Relaxed structures from a DFT study of a free-standing (100) film of 6 cation layers cut from brookite (Pbca) TiO2; indexed on a 9.2 × 5.4 × 5.1 Å cell, with 3 HF taken up on each face per 28 Å² cell

They can include metastable forms, forms that only their symmetry keeps from distorting, and reference structures, such as a clean host or a free molecule. Many lattices were held, and may come from another functional. Learned potentials proposed many of the starting structures, and made any amorphous part.

A film (6 F, 6 H, 24 O and 12 Ti atoms), relaxed in r2SCAN+rVV10:
48
Lattice="5.1229 0 0 0 5.4414 0 0 0 31.8" pbc="T T F"
O 1.985 2.966 6.992
H 2.368 3.85 7.086
H 1.076 3.097 7.308
H 2.51 2.383 8.264
F 5.082 3.309 8.804
F 2.506 4.857 8.83
F 0.241 0.733 9.159
O 2.781 2.022 9.194
Ti 1.907 0.5 10.123
Ti 4.415 2.264 10.112
O 3.503 0.793 11.185
O 0.921 1.914 11.209
O 4.172 3.538 11.407
O 1.61 4.638 11.42
Ti 0.713 3.23 12.483
Ti 3.262 4.931 12.509
O 2.379 3.329 13.43
O 4.93 4.845 13.43
O 2.376 0.615 13.779
O 4.938 2.125 13.787
Ti 0.702 0.517 14.717
Ti 3.272 2.212 14.716
O 4.18 0.819 15.807
O 1.62 1.913 15.811
O 3.501 3.539 15.993
O 0.938 4.633 15.989
Ti 1.856 3.238 17.083
Ti 4.41 4.933 17.084
O 0.182 3.336 18.021
O 2.744 4.846 18.013
O 0.179 0.609 18.371
O 2.751 2.125 18.37
Ti 1.846 0.509 19.317
Ti 4.42 2.211 19.292
O 3.509 0.818 20.393
O 0.949 1.918 20.38
O 4.178 3.514 20.615
O 1.638 4.635 20.591
Ti 0.652 3.222 21.676
Ti 3.266 4.986 21.689
F 2.318 3.456 22.642
O 4.901 4.744 22.605
F 2.6 0.589 22.997
F 0.053 2.139 22.971
H 0.049 5.104 23.536
H 1.485 0.36 24.508
H 0.202 1.137 24.692
O 0.568 0.249 24.808

A film (6 F, 6 H, 24 O and 12 Ti atoms), relaxed in r2SCAN+rVV10:
48
Lattice="5.1229 0 0 0 5.4414 0 0 0 31.8" pbc="T T F"
H 4.922 4.399 7.01
O 4.5 5.268 6.991
H 3.617 5.086 7.356
H 5.051 0.395 8.267
F 5.042 3.369 8.839
F 2.498 4.906 8.809
O 0.2 0.757 9.194
F 2.781 2.041 9.163
Ti 1.832 0.511 10.119
Ti 4.447 2.276 10.123
O 3.461 0.859 11.212
O 0.919 1.982 11.188
O 4.147 3.575 11.426
O 1.587 4.677 11.411
Ti 0.675 3.284 12.514
Ti 3.254 4.984 12.485
O 2.345 3.37 13.435
O 4.918 4.886 13.433
O 2.354 0.649 13.79
O 4.913 2.158 13.783
Ti 0.689 0.557 14.726
Ti 3.238 2.251 14.713
O 4.158 0.859 15.811
O 1.595 1.953 15.812
O 3.477 3.576 15.992
O 0.915 4.67 15.994
Ti 1.835 3.278 17.091
Ti 4.383 4.972 17.079
O 0.159 3.371 18.022
O 2.718 4.88 18.015
O 0.155 0.643 18.372
O 2.728 2.159 18.37
Ti 1.819 0.545 19.319
Ti 4.398 2.245 19.291
O 3.486 0.852 20.393
O 0.925 1.954 20.378
O 4.153 3.547 20.616
O 1.613 4.67 20.593
Ti 0.626 3.254 21.68
Ti 3.241 5.019 21.686
F 2.291 3.491 22.643
O 4.873 4.772 22.609
F 2.575 0.626 22.994
F 0.031 2.161 22.966
H 0.025 5.135 23.537
H 1.461 0.433 24.455
O 0.57 0.266 24.809
H 0.159 1.139 24.768

A film (6 F, 6 H, 24 O and 12 Ti atoms), relaxed in r2SCAN+rVV10:
48
Lattice="5.1229 0 0 0 5.4414 0 0 0 32.2" pbc="T T F"
H 1.027 5.021 7.012
O 0.094 5.101 7.241
H 5.006 4.251 7.664
H 0.121 0.376 8.618
F 5.047 3.298 9.189
F 2.56 4.888 9.176
O 0.241 0.702 9.575
F 2.799 2.02 9.567
Ti 1.892 0.455 10.486
Ti 4.481 2.218 10.514
O 3.508 0.816 11.592
O 0.954 1.927 11.572
O 4.2 3.535 11.798
O 1.642 4.625 11.788
Ti 0.727 3.237 12.884
Ti 3.3 4.937 12.871
O 2.398 3.326 13.812
O 4.966 4.842 13.81
O 2.403 0.605 14.168
O 4.963 2.116 14.163
Ti 0.736 0.514 15.104
Ti 3.29 2.208 15.093
O 4.207 0.815 16.189
O 1.645 1.909 16.191
O 3.527 3.533 16.372
O 0.965 4.628 16.373
Ti 1.884 3.234 17.469
Ti 4.434 4.928 17.46
O 0.209 3.328 18.401
O 2.769 4.837 18.394
O 2.778 2.116 18.75
O 0.205 0.6 18.751
Ti 1.87 0.502 19.698
Ti 4.448 2.202 19.67
O 3.536 0.81 20.773
O 0.975 1.91 20.758
O 4.205 3.506 20.994
O 1.663 4.628 20.971
Ti 0.677 3.213 22.057
Ti 3.293 4.976 22.066
F 2.345 3.444 23.017
O 4.925 4.732 22.987
F 0.078 2.122 23.343
F 2.624 0.579 23.373
H 0.076 5.095 23.915
H 1.515 0.369 24.86
H 0.224 1.117 25.108
O 0.611 0.234 25.188
